Relaxed structures: Fm-3m Pd(111) on P6/mmm SrAg5(0001)

4 cells of Pd(111) on 1 of SrAg5(0001), with [1-10] along [11-20]; the film is strained by +3.4% and +3.4% in the plane and −2.9% along its normal. The learned potential PET-MAD placed the film on the substrate, for up to three pairs of terminations. DFT then relaxed up to 6 Å on each side of the interface, with the rest of the substrate held and the rest of the film rigid, and the same atoms of each slab alone.

The interface (Ag15Pd24Sr3), relaxed in r2SCAN+rVV10:
42
Lattice="5.6969 0 0 -2.8484 4.9336 0 0 0 38.4" pbc="T T F"
Ag 4.268 2.471 6.95
Ag 2.843 0.004 6.952
Ag 1.418 2.469 6.95
Sr 0.004 0.002 9.085
Ag 2.849 1.65 9.205
Ag 0.004 3.293 9.206
Ag 2.848 0 11.464
Ag -1.424 2.467 11.464
Ag 1.424 2.467 11.464
Sr 0.002 0.002 13.683
Ag 2.838 1.653 13.748
Ag 0.014 3.284 13.748
Ag 2.849 0.002 16.016
Ag -1.422 2.468 16.016
Ag 1.426 2.469 16.017
Sr 0.002 0.002 18.045
Ag 2.851 1.646 18.314
Ag 0.002 3.291 18.318
Pd 2.851 0.003 20.519
Pd -1.423 2.467 20.519
Pd 1.427 2.467 20.513
Pd 0.003 0 20.739
Pd 2.839 1.652 22.741
Pd -0.008 1.686 22.793
Pd -1.4 4.099 22.801
Pd 1.385 4.101 22.793
Pd 4.264 0.829 24.949
Pd 1.423 0.829 24.95
Pd -0.001 3.291 24.964
Pd 2.843 3.289 24.95
Pd 0.001 0.001 27.107
Pd 2.849 0.001 27.107
Pd -1.423 2.468 27.107
Pd 1.425 2.468 27.107
Pd 0.002 1.644 29.26
Pd 2.85 1.644 29.26
Pd -1.422 4.111 29.26
Pd 1.426 4.111 29.26
Pd 1.428 0.824 31.439
Pd 4.276 0.824 31.439
Pd 0.004 3.291 31.439
Pd 2.852 3.291 31.439

The strained slab of Fm-3m Pd(111) alone (Pd24), relaxed in r2SCAN+rVV10:
24
Lattice="5.6969 0 0 -2.8484 4.9336 0 0 0 24" pbc="T T F"
Pd 0.004 0.003 6.592
Pd 2.852 0.002 6.592
Pd -1.422 2.469 6.592
Pd 1.429 2.47 6.592
Pd 0 1.648 8.771
Pd 2.848 1.647 8.771
Pd -1.425 4.114 8.771
Pd 1.423 4.114 8.772
Pd 1.423 0.824 10.921
Pd 4.271 0.824 10.921
Pd -0.001 3.29 10.922
Pd 2.847 3.291 10.921
Pd 0 0 13.076
Pd 2.849 0 13.076
Pd -1.424 2.467 13.076
Pd 1.425 2.467 13.076
Pd 0.001 1.643 15.229
Pd 2.849 1.643 15.229
Pd -1.423 4.11 15.229
Pd 1.425 4.11 15.229
Pd 1.427 0.823 17.408
Pd 4.276 0.823 17.408
Pd 0.003 3.29 17.408
Pd 2.852 3.29 17.408

The interface (Ag15Pd24Sr3), relaxed in r2SCAN+rVV10:
42
Lattice="5.6969 0 0 -2.8484 4.9336 0 0 0 38.4" pbc="T T F"
Ag 2.848 1.652 6.989
Ag -0.002 3.29 6.986
Sr 0.002 0.004 7.225
Ag 1.424 2.467 9.297
Ag 4.272 2.467 9.297
Ag -0.003 4.931 9.297
Sr 0 0 11.581
Ag 2.848 1.645 11.581
Ag 0 3.289 11.581
Ag -1.426 2.474 13.848
Ag 1.424 2.462 13.847
Ag 0.014 4.931 13.849
Ag 2.853 1.638 16.089
Ag -0.002 3.283 16.098
Sr 2.847 4.924 16.554
Ag 1.43 2.452 18.361
Ag 4.269 2.455 18.359
Ag 0.004 4.931 18.357
Pd 0 1.611 20.556
Pd 2.849 1.636 20.579
Pd -1.446 4.118 20.551
Pd 1.448 4.117 20.554
Pd -0.007 3.286 22.738
Pd 1.416 0.815 22.759
Pd 4.266 0.817 22.759
Pd 2.844 3.287 22.759
Pd 1.422 2.459 24.92
Pd 4.275 2.458 24.921
Pd 0.001 4.922 24.921
Pd 2.847 4.925 24.928
Pd 0.005 1.632 27.074
Pd 2.854 1.632 27.074
Pd -1.419 4.099 27.074
Pd 1.429 4.099 27.074
Pd 1.43 0.808 29.227
Pd 4.279 0.808 29.227
Pd 0.006 3.275 29.227
Pd 2.854 3.275 29.227
Pd -1.416 2.455 31.406
Pd 1.432 2.455 31.406
Pd -2.841 4.922 31.406
Pd 0.008 4.922 31.406
